Relaxed crystal structures

HfO2 (I4/m), relaxed in r2SCAN:
{"group": "I4/m", "cell": {"a": 10.845, "c": 3.229}, "sites": [["Hf", "8h", 0.3463, 0.1621, 0], ["O", "8h", 0.1601, 0.2177, 0], ["O", "8h", 0.5364, 0.1638, 0]]}

HfO2 (P42/m), relaxed in r2SCAN:
{"group": "P4_2/m", "cell": {"a": 10.458, "c": 3.23}, "sites": [["Hf", "4j", 0.2313, 0.9925, 0], ["Hf", "2c", 0, 0.5, 0], ["O", "4j", 0.9088, 0.1472, 0], ["O", "4j", 0.4081, 0.0884, 0], ["O", "4j", 0.0943, 0.3232, 0]]}

HfO2 (R-3), relaxed in r2SCAN:
{"group": "R-3", "cell": {"a": 20.069, "c": 3.184}, "sites": [["Hf", "18f", 0.426, 0.9932, 0.2492], ["O", "18f", 0.4151, 0.0581, 0.7792], ["O", "18f", 0.5482, 0.055, 0.247]]}

HfO2 (P63/mmc), relaxed in r2SCAN:
{"group": "P6_3/mmc", "cell": {"a": 11.816, "c": 3.978}, "sites": [["Hf", "6h", 0.4345, 0.869, 0.25], ["O", "6h", 0.5388, 0.0776, 0.25], ["O", "6h", 0.2461, 0.4922, 0.25]]}

HfO2 (C2/m), relaxed in r2SCAN:
{"group": "C2/m", "cell": {"a": 15.306, "b": 3.23, "c": 10.474, "beta": 89.55}, "sites": [["Hf", "4i", 0.9951, 0, 0.2317], ["Hf", "2d", 0, 0.5, 0.5], ["Hf", "4i", 0.6577, 0, 0.0057], ["O", "4i", 0.5627, 0, 0.1468], ["O", "4i", 0.0606, 0, 0.4077], ["O", "4i", 0.4359, 0, 0.324], ["O", "4i", 0.1002, 0, 0.9069], ["O", "4i", 0.7793, 0, 0.9105]]}

HfO2 (I4/mmm), relaxed in r2SCAN:
{"group": "I4/mmm", "cell": {"a": 11.419, "c": 3.982}, "sites": [["Hf", "8h", 0.1673, 0.1673, 0], ["O", "8h", 0.2989, 0.2989, 0], ["O", "8i", 0.1963, 0, 0]]}

HfO2 (P21/c), relaxed in PBEsol:
{"group": "P2_1/c", "cell": {"a": 5.096, "b": 5.177, "c": 5.27, "beta": 99.62}, "sites": [["Hf", "4e", 0.2772, 0.0429, 0.2082], ["O", "4e", 0.0712, 0.3373, 0.3409], ["O", "4e", 0.4472, 0.7582, 0.48]]}

HfO2 (C2/m), relaxed in PBEsol:
{"group": "C2/m", "cell": {"a": 15.272, "b": 3.218, "c": 10.446, "beta": 89.5}, "sites": [["Hf", "4i", 0.9957, 0, 0.232], ["Hf", "2d", 0, 0.5, 0.5], ["Hf", "4i", 0.6579, 0, 0.0045], ["O", "4i", 0.5632, 0, 0.1469], ["O", "4i", 0.0612, 0, 0.408], ["O", "4i", 0.4358, 0, 0.3241], ["O", "4i", 0.1005, 0, 0.9057], ["O", "4i", 0.7796, 0, 0.9103]]}
